Relaxed structures from a DFT study of the aqueous equilibrium [Cu(NH3)3(H2O)2]²⁺ ⇌ [Cu(NH3)3(OH)(H2O)]⁺ + H⁺

They can include metastable forms and fragments. Learned potentials proposed many of the starting structures.

A dissolved species (1 Cu, 13 H, 3 N and 2 O atoms, charge +2, doublet), relaxed in B3LYP-D4 in a continuum of water:
19
pbc="F F F"
Cu 0.122 -0.157 0.161
N -1.193 -1.68 0.009
H -0.84 -2.53 0.459
H -2.095 -1.463 0.442
H -1.38 -1.915 -0.97
N 1.321 -0.967 -1.282
H 0.859 -1.692 -1.838
H 2.152 -1.394 -0.861
H 1.649 -0.249 -1.934
N 1.486 1.295 0.484
H 1.837 1.692 -0.392
H 1.108 2.072 1.034
H 2.297 0.933 0.994
O -0.673 0.293 2.061
O -1.256 1.21 -1.074
H -1.536 -0.093 2.286
H -0.757 1.237 2.277
H -0.948 2.128 -1.142
H -2.154 1.279 -0.712

A dissolved species (1 Cu, 11 H, 3 N and 1 O atoms, charge +2, doublet), relaxed in B3LYP-D4 in a continuum of water:
16
pbc="F F F"
Cu -0.093 -0.014 0.082
N -0.93 -1.49 -0.984
H -1.154 -1.187 -1.937
H -1.797 -1.842 -0.567
H -0.29 -2.288 -1.067
N 1.098 0.497 -1.468
H 1.952 0.973 -1.164
H 1.38 -0.314 -2.026
H 0.599 1.138 -2.095
N 0.497 1.593 1.125
H -0.118 1.804 1.917
H 0.531 2.433 0.538
H 1.44 1.455 1.503
O -1.101 -0.685 1.74
H -0.744 -0.432 2.608
H -1.27 -1.641 1.797

A dissolved species (1 Cu, 15 H, 3 N and 3 O atoms, charge +2, doublet), relaxed in B3LYP-D4 in a continuum of water:
22
pbc="F F F"
Cu 0.005 0.029 -0.053
N -0.339 -0.239 1.954
H -0.097 -1.194 2.233
H -1.321 -0.093 2.201
H 0.215 0.394 2.537
N -1.818 -0.719 -0.504
H -1.885 -0.991 -1.488
H -2.553 -0.027 -0.332
H -2.049 -1.546 0.054
N 1.871 0.712 0.31
H 1.857 1.594 0.828
H 2.376 0.881 -0.563
H 2.426 0.05 0.86
O -0.908 2.289 -0.114
O 0.376 0.411 -2.118
O 0.98 -2.147 -0.591
H -1.261 2.543 0.753
H -0.225 2.953 -0.298
H -0.388 0.764 -2.604
H 0.608 -0.415 -2.574
H 1.757 -2.359 -0.05
H 0.374 -2.89 -0.443

A dissolved species (1 Cu, 13 H, 3 N and 2 O atoms, charge +2, doublet), relaxed in B3LYP-D4 in a continuum of water:
19
pbc="F F F"
Cu 0.192 0.026 0.123
N -0.646 -1.234 1.451
H -1.299 -0.752 2.076
H 0.055 -1.692 2.041
H -1.173 -1.974 0.981
N 0.827 -1.52 -1.051
H 0.491 -1.398 -2.011
H 1.85 -1.551 -1.093
H 0.508 -2.438 -0.733
N 1.156 1.339 -1.065
H 2.161 1.369 -0.867
H 1.053 1.096 -2.054
H 0.797 2.292 -0.955
O -0.03 1.546 1.562
O -1.832 0.548 -0.868
H 0.488 2.356 1.425
H 0.148 1.284 2.481
H -2.293 -0.235 -1.209
H -2.454 0.939 -0.235

A dissolved species with 12 outer waters (1 Cu, 39 H, 3 N and 15 O atoms, charge +2, doublet), relaxed in B3LYP-D4 in a continuum of water:
58
pbc="F F F"
Cu 0.096 0.552 0.198
N -0.293 0.609 2.212
H -0.926 -0.136 2.51
H -0.728 1.504 2.462
H 0.573 0.51 2.755
N -1.718 -0.265 -0.199
H -1.639 -1.034 -0.869
H -2.352 0.424 -0.61
H -2.179 -0.642 0.63
N 1.96 1.288 0.485
H 2.346 1.014 1.396
H 1.958 2.309 0.438
H 2.601 0.957 -0.239
O -0.838 2.836 -0.159
O 0.534 0.543 -1.872
O 1.014 -1.783 0.447
H -1.082 3.128 0.747
H -0.109 3.438 -0.45
H -0.275 0.587 -2.448
H 0.941 -0.336 -2.086
H 1.72 -1.958 1.108
H 0.23 -2.277 0.786
O 1.287 4.362 -0.964
H 1.078 5.191 -1.419
H 1.69 3.775 -1.652
O -2.945 2.306 -1.74
H -3.367 3.098 -2.104
H -2.188 2.628 -1.183
O -1.315 -2.233 -2.974
H -0.353 -2.213 -2.776
H -1.555 -1.296 -3.132
O 2.302 2.496 -2.674
H 1.667 1.773 -2.454
H 2.18 2.666 -3.62
O 2.703 -2.474 2.545
H 2.056 -3.176 2.817
H 3.546 -2.927 2.393
O -1.17 -3.171 1.385
H -1.786 -2.611 1.881
H -1.646 -3.412 0.545
O 0.758 -4.311 3.037
H 0.392 -4.344 3.934
H 0.021 -3.986 2.47
O -2.354 -3.78 -0.971
H -3.318 -3.685 -0.964
H -2.038 -3.181 -1.695
O 2.512 0.176 3.253
H 2.639 -0.788 3.099
H 3.014 0.381 4.055
O -1.715 0.552 -3.376
H -1.63 0.892 -4.279
H -2.249 1.224 -2.875
O 1.348 -2.009 -2.166
H 1.341 -2.077 -1.172
H 2.199 -2.356 -2.473
O -1.506 3.433 2.477
H -0.997 4.147 2.893
H -2.435 3.665 2.637

A dissolved species with 12 outer waters (1 Cu, 37 H, 3 N and 14 O atoms, charge +2, doublet), relaxed in B3LYP-D4 in a continuum of water:
55
pbc="F F F"
Cu 0.216 -0.534 0.076
N -0.897 -2.227 0.121
H -0.381 -2.948 0.642
H -1.792 -2.093 0.598
H -1.095 -2.595 -0.812
N 1.326 -1.289 -1.457
H 0.738 -1.739 -2.161
H 1.974 -1.993 -1.081
H 1.875 -0.573 -1.937
N 1.601 0.905 0.376
H 1.859 1.394 -0.489
H 1.3 1.615 1.046
H 2.442 0.456 0.759
O -0.638 0.056 1.888
O -1.358 0.63 -1.161
H -1.544 -0.33 2.029
H -0.751 1.041 1.883
H -1.1 1.583 -1.162
H -2.265 0.603 -0.774
O -0.937 2.752 1.62
H -0.649 2.99 0.704
H -0.466 3.352 2.216
O -3.077 -1.064 1.992
H -3.512 -0.492 1.312
H -3.62 -0.989 2.791
O -3.68 2.913 1.457
H -3.913 3.738 1.005
H -2.698 2.942 1.559
O -3.845 0.633 0.025
H -4.65 0.566 -0.51
H -3.887 1.513 0.488
O 1.395 -1.351 3.265
H 0.689 -0.78 2.896
H 2.203 -1.119 2.752
O 3.619 -0.932 1.622
H 4.503 -0.968 2.018
H 3.527 -1.762 1.092
O 2.967 -3.184 0.196
H 2.276 -3.517 0.823
H 3.598 -3.911 0.085
O 0.968 -3.719 1.974
H 1.088 -2.914 2.543
H 1.012 -4.478 2.574
O 1.918 2.44 -2.202
H 2.552 3.105 -2.509
H 1.747 1.845 -2.979
O -0.389 3.189 -1.021
H -0.82 3.927 -1.478
H 0.472 3.031 -1.49
O -0.954 -0.497 -3.587
H -1.189 -0.075 -2.721
H -1.687 -0.287 -4.185
O 1.364 0.772 -4.269
H 0.526 0.284 -4.057
H 2.035 0.082 -4.386

A dissolved species (1 Cu, 10 H, 3 N and 1 O atoms, charge +1, doublet), relaxed in B3LYP-D4 in a continuum of water:
15
pbc="F F F"
Cu 0.355 -0.016 0.02
N 0.731 1.294 -1.506
H 0.146 2.133 -1.471
H 0.576 0.86 -2.42
H 1.709 1.592 -1.471
N -0.086 -1.062 1.721
H -0.271 -2.045 1.499
H -0.921 -0.701 2.191
H 0.677 -1.047 2.402
N -1.626 -0.03 -0.495
H -2.108 0.763 -0.06
H -1.773 0.053 -1.505
H -2.115 -0.876 -0.19
O 2.25 -0.166 0.27
H 2.457 -0.75 1.013

A dissolved species (1 Cu, 10 H, 3 N and 1 O atoms, charge +1, doublet), relaxed in B3LYP-D4 in a continuum of water:
15
pbc="F F F"
Cu 0.042 0.224 -0.279
N 0.821 1.435 1.172
H 1.408 2.185 0.798
H 0.072 1.88 1.711
H 1.392 0.906 1.837
N -0.47 -1.141 -1.715
H -1.484 -1.285 -1.748
H -0.18 -0.804 -2.636
H -0.043 -2.06 -1.57
N -0.568 -1.097 1.164
H 0.164 -1.795 1.332
H -1.408 -1.613 0.89
H -0.768 -0.655 2.065
O 0.345 1.492 -1.685
H 0.68 2.329 -1.335

A dissolved species (1 Cu, 10 H, 3 N and 1 O atoms, charge +1, doublet), relaxed in B3LYP-D4 in a continuum of water:
15
pbc="F F F"
Cu 0.054 -0.293 -0.155
N 0.275 0.362 -2.08
H 0.521 -0.425 -2.686
H -0.59 0.771 -2.444
H 1.006 1.072 -2.18
N -0.11 -0.954 1.778
H -0.92 -1.572 1.876
H -0.209 -0.217 2.481
H 0.714 -1.506 2.035
N -0.279 1.626 0.472
H 0.412 1.91 1.173
H -0.252 2.325 -0.274
H -1.198 1.703 0.92
O 0.312 -2.077 -0.816
H 0.264 -2.726 -0.1

A dissolved species with 12 outer waters (1 Cu, 34 H, 3 N and 13 O atoms, charge +1, doublet), relaxed in B3LYP-D4 in a continuum of water:
51
pbc="F F F"
Cu -0.559 -0.001 -0.091
N 0.016 0.071 -2.053
H -0.614 0.615 -2.645
H 0.053 -0.885 -2.424
H 0.948 0.477 -2.146
N -1.118 -0.365 1.837
H -1.376 -1.352 1.958
H -1.93 0.212 2.075
H -0.373 -0.138 2.5
N -2.503 -0.268 -0.693
H -3.18 0.005 0.022
H -2.734 0.252 -1.541
H -2.635 -1.271 -0.891
O 1.367 -0.128 0.373
H 1.474 0.01 1.331
O -1.673 -3.354 1.685
H -0.731 -3.662 1.745
H -2.182 -3.98 2.221
O 0.942 -4.108 1.713
H 1.369 -3.546 1.015
H 1.393 -3.873 2.538
O 1.941 -2.552 -0.271
H 1.766 -1.579 -0.006
H 2.888 -2.619 -0.465
O 1.785 2.951 -2.873
H 2.148 2.522 -2.055
H 1.934 2.308 -3.584
O -0.872 3.294 -2.35
H -1.07 4.236 -2.465
H 0.085 3.198 -2.591
O 1.425 3.138 1.504
H 2.019 2.835 0.771
H 1.68 4.051 1.707
O -0.907 2.354 0.21
H -0.13 2.733 0.677
H -0.913 2.762 -0.691
O -2.305 -3.27 -1.041
H -2.095 -3.349 -0.084
H -1.429 -3.212 -1.485
O 0.177 -2.976 -2.301
H 0.877 -2.895 -1.603
H 0.464 -3.702 -2.875
O 1.38 0.901 3.147
H 2.167 0.847 3.708
H 1.45 1.767 2.683
O -3.211 1.996 1.639
H -2.394 2.228 1.133
H -3.319 2.71 2.283
O 2.682 1.884 -0.541
H 3.629 1.688 -0.491
H 2.194 1.04 -0.221

A dissolved species with 12 outer waters (1 Cu, 36 H, 3 N and 14 O atoms, charge +1, doublet), relaxed in B3LYP-D4 in a continuum of water:
54
pbc="F F F"
Cu 0.137 0.148 -0.24
N 0.102 -0.219 1.764
H -0.418 0.557 2.19
H 1.046 -0.225 2.16
H -0.375 -1.089 2.022
N -0.074 0.907 -2.137
H 0.837 1.127 -2.542
H -0.613 1.78 -2.093
H -0.553 0.279 -2.784
N -1.654 -0.829 -0.439
H -1.777 -1.26 -1.356
H -1.785 -1.557 0.27
H -2.395 -0.128 -0.313
O 1.674 1.389 0.023
O 1.427 -1.681 -1.033
H 2.209 1.062 0.767
H 1.983 -1.367 -1.789
H 2.049 -1.977 -0.331
O 3.173 -0.112 2.111
H 3.594 -0.1 2.982
H 3.105 -1.062 1.863
O 2.818 -2.681 1.154
H 3.601 -3.229 0.998
H 2.077 -3.313 1.33
O 0.593 -4.271 1.34
H 0.346 -4.29 0.377
H 0.67 -5.197 1.616
O -1.593 -2.73 2.031
H -2.096 -3.068 2.787
H -0.856 -3.369 1.898
O 3.297 1.719 -1.975
H 2.986 2.493 -2.468
H 2.658 1.622 -1.188
O -3.22 1.669 0.147
H -4.146 1.994 0.208
H -2.741 2.322 -0.413
O -1.607 2.301 2.363
H -2.241 2.044 1.656
H -0.91 2.793 1.876
O 0.318 3.484 0.7
H 0.921 2.696 0.458
H 0.897 4.241 0.869
O -1.571 3.406 -1.253
H -0.878 3.565 -0.562
H -1.88 4.283 -1.524
O -0.097 -3.896 -1.256
H 0.461 -3.076 -1.302
H 0.285 -4.503 -1.908
O -5.874 2.506 0.405
H -6.348 2.55 -0.44
H -5.949 3.402 0.771
O 2.926 -0.709 -3.104
H 3.067 0.222 -2.783
H 2.396 -0.622 -3.91
